Relaxed structures: P21/c MoO2(10-1) on R-3m LiCoO2(0001)

1 cell of MoO2(10-1) on 4 of LiCoO2(0001), with [010] along [1-100]; the film is strained by +0.7% and −0.2% in the plane and −0.4% along its normal. The learned potential PET-MAD placed the film on the substrate, for up to three pairs of terminations. DFT then relaxed up to 6 Å on each side of the interface, with the rest of the substrate held and the rest of the film rigid, and the same atoms of each slab alone.

The interface (16 Co, 16 Li, 10 Mo and 52 O atoms), relaxed in r2SCAN+rVV10:
94
Lattice="-4.2046 -2.4275 0 2.8031 -4.855 0 0 0 46.08" pbc="T T F"
Li -1.445 -4.071 7.085
Li -2.846 -1.644 7.085
O -0.018 -4.867 7.967
O -2.791 -4.849 8.028
O -4.192 -2.421 8.028
O -1.419 -2.439 7.967
Co -1.409 -5.669 9.032
Co -2.811 -3.242 9.032
Co 0.009 -3.233 8.983
Co -1.393 -0.806 8.983
O 1.386 -4.055 10.016
O -1.387 -4.038 10.031
O -2.788 -1.611 10.031
O -0.015 -1.627 10.016
Li -2.799 -4.854 11.329
Li 0.002 -4.857 11.321
Li -4.2 -2.426 11.329
Li -1.399 -2.43 11.321
O -1.401 -5.664 12.633
O -2.803 -3.237 12.633
O 0 -3.237 12.633
O -1.402 -0.809 12.633
Co -1.401 -4.046 13.655
Co 1.402 -4.046 13.655
Co -2.803 -1.618 13.655
Co 0 -1.618 13.655
O 0 -4.855 14.675
O -1.401 -2.428 14.675
O 1.401 -2.427 14.675
O 0 0 14.675
Li -1.401 -5.664 15.964
Li -2.803 -3.237 15.964
Li 0 -3.237 15.964
Li -1.402 -0.809 15.964
O -1.401 -4.046 17.254
O 1.402 -4.046 17.254
O -2.803 -1.618 17.254
O 0 -1.618 17.254
Co 0 -4.855 18.275
Co -1.401 -2.428 18.275
Co 1.401 -2.427 18.275
Co 0 0 18.275
O -1.401 -5.664 19.296
O -2.803 -3.237 19.296
O 0 -3.237 19.296
O -1.402 -0.809 19.296
Li -1.4 -4.046 20.612
Li 1.401 -4.044 20.606
Li -2.803 -1.619 20.612
Li 0.001 -1.616 20.605
O -0.005 -4.862 21.876
O -2.787 -4.849 21.891
O -4.188 -2.422 21.891
O -1.407 -2.435 21.876
Co -1.4 -5.667 22.929
Co -2.802 -3.24 22.928
Co 0.01 -3.235 22.892
Co -1.391 -0.807 22.892
O 1.389 -4.058 23.859
O -1.374 -4.033 23.905
O -2.776 -1.606 23.905
O -0.013 -1.631 23.865
Li 0.077 -4.821 25.088
Li -1.355 -2.397 25.061
O -0.258 -3.566 26.642
O -1.679 -1.059 26.625
Mo -0.705 -2.151 27.943
Mo 0.663 -4.62 28.046
O 1.003 -2.787 28.73
O -0.382 -0.371 28.768
O -1.85 -2.808 29.206
O -0.52 -5.315 29.311
Mo -2.191 -4.452 30.316
Mo -3.395 -2.298 30.405
O 1.944 -3.86 31.256
O 0.46 -1.539 31.424
O -0.939 -3.934 31.657
O -2.213 -1.518 31.783
Mo 0.678 -4.482 32.674
Mo -0.635 -2.382 32.844
O -0.575 -0.506 33.746
O 0.942 -2.952 33.912
O -0.467 -5.315 34.053
O -1.921 -3.02 34.221
Mo -3.574 -2.134 35.091
Mo -1.97 -4.814 35.217
O 0.579 -1.485 36.2
O 1.961 -4.047 36.332
O -2.306 -1.586 36.538
O -0.853 -4.033 36.722
Mo -0.616 -2.169 37.47
Mo 0.837 -4.809 37.621
O 0.568 -3.176 38.604
O -1.276 -1.127 38.934

The strained slab of P21/c MoO2(10-1) alone (10 Mo and 20 O atoms), relaxed in r2SCAN+rVV10:
30
Lattice="-4.2046 -2.4275 0 2.8031 -4.855 0 0 0 25.6" pbc="T T F"
O -1.309 -0.76 6.647
O -0.668 -3.775 7.083
Mo -0.748 -2.055 7.871
Mo 0.677 -4.675 8.098
O 0.927 -2.826 8.805
O -0.415 -0.422 9.014
O -1.833 -2.784 9.277
O -0.5 -5.382 9.39
Mo -2.149 -4.468 10.335
Mo -3.352 -2.32 10.458
O 1.993 -3.858 11.322
O 0.541 -1.566 11.506
O -0.886 -3.94 11.679
O -2.159 -1.53 11.844
Mo 0.724 -4.497 12.714
Mo -0.59 -2.397 12.885
O -0.529 -0.521 13.787
O 0.987 -2.968 13.952
O -0.421 -5.331 14.093
O -1.875 -3.036 14.261
Mo -3.528 -2.15 15.131
Mo -1.924 -4.83 15.257
O 0.625 -1.501 16.24
O 2.007 -4.062 16.372
O -2.26 -1.601 16.579
O -0.807 -4.049 16.762
Mo -0.57 -2.185 17.51
Mo 0.882 -4.825 17.661
O 0.613 -3.192 18.644
O -1.23 -1.143 18.975
